Relaxed structures from a DFT study of the reaction Zn* + SnCl4(g) → [1 Sn in Zn's place, with 2 Cl adsorbed]* + ZnCl2(g) at a top Zn atom (originally bonded to 3 O) on bare wurtzite ZnO(10-10)

They can include metastable forms and reference structures, such as a clean host or a free molecule. Learned potentials proposed many of the starting structures, and made any amorphous part.

A slab (Cl2O64SnZn63), relaxed in r2SCAN+rVV10 with the first 64 atoms held:
130
Lattice="12.232 0 0 -5.4269 10.9622 0 0 0 30" pbc="T T F"
O 2.527 0.332 6
O 8.643 0.332 6
O 4.228 3.072 6
O 10.344 3.072 6
O -0.187 5.813 6
O 5.929 5.813 6
O 1.514 8.554 6
O 7.63 8.554 6
Zn 0.992 1.289 6.344
Zn 7.108 1.289 6.344
Zn 2.693 4.03 6.344
Zn 8.809 4.03 6.344
Zn -1.722 6.77 6.344
Zn 4.394 6.77 6.344
Zn -0.02 9.511 6.344
Zn 6.096 9.511 6.344
Zn 3.892 1.382 6.815
Zn 10.008 1.382 6.815
Zn -0.522 4.123 6.815
Zn 5.593 4.123 6.815
Zn 1.179 6.863 6.815
Zn 7.295 6.863 6.815
Zn -3.236 9.604 6.815
Zn 2.88 9.604 6.815
O 5.562 0.35 6.964
O 11.678 0.35 6.964
O 1.147 3.091 6.964
O 7.263 3.091 6.964
O 2.848 5.832 6.964
O 8.964 5.832 6.964
O -1.566 8.572 6.964
O 4.55 8.572 6.964
O 3.349 1.715 8.765
O 9.465 1.715 8.765
O -1.066 4.455 8.765
O 5.05 4.455 8.765
O 0.635 7.196 8.765
O 6.751 7.196 8.765
O -3.779 9.936 8.765
O 2.336 9.936 8.765
Zn 6.102 0.01 8.878
Zn 12.218 0.01 8.878
Zn 1.687 2.75 8.878
Zn 7.803 2.75 8.878
Zn 3.389 5.491 8.878
Zn 9.505 5.491 8.878
Zn -1.026 8.231 8.878
Zn 5.09 8.231 8.878
Zn 3.021 0.02 9.675
Zn 9.136 0.02 9.675
Zn 4.722 2.76 9.675
Zn 10.838 2.76 9.675
Zn 0.307 5.501 9.675
Zn 6.423 5.501 9.675
Zn 2.008 8.242 9.675
Zn 8.124 8.242 9.675
O 0.285 1.722 9.758
O 6.401 1.722 9.758
O 1.986 4.463 9.758
O 8.102 4.463 9.758
O -2.428 7.203 9.758
O 3.688 7.203 9.758
O -0.727 9.944 9.758
O 5.389 9.944 9.758
O 7.591 8.574 11.535
O 2.505 0.36 11.565
O 8.594 0.358 11.551
Zn 0.838 1.412 11.625
Zn 6.91 1.405 11.643
O 4.22 3.074 11.609
O 10.315 3.089 11.572
Zn 2.537 4.119 11.647
Zn 8.626 4.121 11.641
O -0.203 5.819 11.558
O 5.891 5.815 11.565
Zn 4.209 6.843 11.625
Zn -1.875 6.858 11.617
O 1.483 8.567 11.572
Zn -0.19 9.624 11.641
Zn 5.929 9.607 11.622
Zn 9.973 1.388 12.449
Zn 7.325 6.85 12.406
Zn -3.213 9.578 12.406
Zn 2.856 9.628 12.449
O 11.653 0.365 12.495
Zn 3.892 1.351 12.526
Zn -0.526 4.126 12.463
Zn 5.618 4.132 12.527
O 8.977 5.826 12.507
Zn 1.171 6.86 12.463
O -1.562 8.553 12.507
O 4.519 8.577 12.495
O 5.577 0.336 12.573
O 1.144 3.094 12.572
O 7.277 3.073 12.573
O 2.837 5.823 12.572
O 6.749 7.199 14.256
O -3.781 9.94 14.256
Zn 0.058 0.161 14.355
O 9.501 1.587 14.41
O 3.333 1.658 14.449
O 5.096 4.497 14.449
O -1.132 4.558 14.36
O 0.516 7.212 14.36
Zn 4.984 8.097 14.354
O 2.469 9.962 14.41
Zn 6.146 0.01 14.522
Zn 1.693 2.749 14.525
Zn 7.821 2.708 14.522
Zn 3.39 5.483 14.525
Zn 9.398 5.602 14.465
Zn -1.175 8.274 14.465
Zn 4.877 2.666 14.996
Zn -1.314 2.762 14.967
Zn 0.477 5.397 14.97
Zn 2.045 8.172 14.967
Zn 4.15 10.71 14.989
O -2.737 7.393 15.201
O 5.778 9.701 15.226
O 6.42 1.709 15.326
O 0.229 1.783 15.286
O 2.004 4.45 15.332
O 8.156 4.42 15.266
Zn 6.584 5.449 15.303
O 3.607 7.224 15.286
O -0.667 9.912 15.266
Zn -2.286 10.864 15.302
Sn 7.814 8.437 15.498
Cl 6.757 6.966 17.197
Cl -3.57 10.037 17.196

A slab (Cl2O64SnZn63), relaxed in r2SCAN+rVV10 with the first 64 atoms held:
130
Lattice="12.232 0 0 -5.4269 10.9622 0 0 0 30" pbc="T T F"
O 2.527 0.332 6
O 8.643 0.332 6
O 4.228 3.072 6
O 10.344 3.072 6
O -0.187 5.813 6
O 5.929 5.813 6
O 1.514 8.554 6
O 7.63 8.554 6
Zn 0.992 1.289 6.344
Zn 7.108 1.289 6.344
Zn 2.693 4.03 6.344
Zn 8.809 4.03 6.344
Zn -1.722 6.77 6.344
Zn 4.394 6.77 6.344
Zn -0.02 9.511 6.344
Zn 6.096 9.511 6.344
Zn 3.892 1.382 6.815
Zn 10.008 1.382 6.815
Zn -0.522 4.123 6.815
Zn 5.593 4.123 6.815
Zn 1.179 6.863 6.815
Zn 7.295 6.863 6.815
Zn -3.236 9.604 6.815
Zn 2.88 9.604 6.815
O 5.562 0.35 6.964
O 11.678 0.35 6.964
O 1.147 3.091 6.964
O 7.263 3.091 6.964
O 2.848 5.832 6.964
O 8.964 5.832 6.964
O -1.566 8.572 6.964
O 4.55 8.572 6.964
O 3.349 1.715 8.765
O 9.465 1.715 8.765
O -1.066 4.455 8.765
O 5.05 4.455 8.765
O 0.635 7.196 8.765
O 6.751 7.196 8.765
O -3.779 9.936 8.765
O 2.336 9.936 8.765
Zn 6.102 0.01 8.878
Zn 12.218 0.01 8.878
Zn 1.687 2.75 8.878
Zn 7.803 2.75 8.878
Zn 3.389 5.491 8.878
Zn 9.505 5.491 8.878
Zn -1.026 8.231 8.878
Zn 5.09 8.231 8.878
Zn 3.021 0.02 9.675
Zn 9.136 0.02 9.675
Zn 4.722 2.76 9.675
Zn 10.838 2.76 9.675
Zn 0.307 5.501 9.675
Zn 6.423 5.501 9.675
Zn 2.008 8.242 9.675
Zn 8.124 8.242 9.675
O 0.285 1.722 9.758
O 6.401 1.722 9.758
O 1.986 4.463 9.758
O 8.102 4.463 9.758
O -2.428 7.203 9.758
O 3.688 7.203 9.758
O -0.727 9.944 9.758
O 5.389 9.944 9.758
O 8.595 0.339 11.535
O 10.319 3.105 11.545
O 2.52 0.355 11.568
Zn 0.862 1.437 11.616
Zn 6.941 1.4 11.647
O 4.185 3.094 11.559
Zn 2.5 4.145 11.65
Zn 8.633 4.108 11.641
O -0.226 5.789 11.588
O 5.891 5.835 11.564
Zn -1.888 6.847 11.628
Zn 4.192 6.846 11.624
O 1.503 8.571 11.598
O 7.608 8.554 11.582
Zn -0.17 9.619 11.637
Zn 5.929 9.59 11.615
O 11.706 0.344 12.438
Zn 3.935 1.375 12.445
Zn 10.023 1.371 12.391
Zn 5.596 4.115 12.437
Zn 7.316 6.835 12.445
Zn -3.212 9.592 12.422
O 8.964 5.811 12.54
Zn 1.142 6.858 12.472
O -1.563 8.563 12.507
O 4.525 8.566 12.486
Zn 2.88 9.648 12.508
O 5.597 0.329 12.59
O 1.13 3.112 12.562
O 7.256 3.088 12.572
Zn -0.577 4.094 12.564
O 2.821 5.84 12.57
O 9.539 1.588 14.236
Zn -0.008 0.23 14.321
O 3.36 1.742 14.348
O 5.016 4.467 14.345
O -3.72 10.052 14.35
O 6.648 7.114 14.36
O 0.504 7.179 14.392
Zn 4.889 8.164 14.368
Zn 7.918 2.65 14.507
Zn 1.679 2.784 14.508
O -1.167 4.439 14.483
Zn 3.351 5.504 14.521
Zn 9.439 5.565 14.5
Zn -1.176 8.235 14.461
O 2.557 9.945 14.489
Zn 0.817 10.944 14.534
Zn 4.934 2.655 14.95
Zn 0.423 5.347 15.013
Zn 6.602 5.27 14.993
Zn 2.019 8.164 15.012
Zn -2.091 10.921 14.978
O -2.819 7.424 15.083
O 5.878 9.658 15.139
O 6.457 1.703 15.3
O 0.275 1.796 15.27
O 8.169 4.39 15.31
O 1.998 4.466 15.347
O 3.592 7.217 15.329
O -0.609 9.873 15.278
Zn 4.092 10.886 15.341
Zn 10.811 2.636 15.353
Sn 7.729 8.493 15.379
Cl 9.842 1.277 17.148
Cl 7.659 8.524 17.688
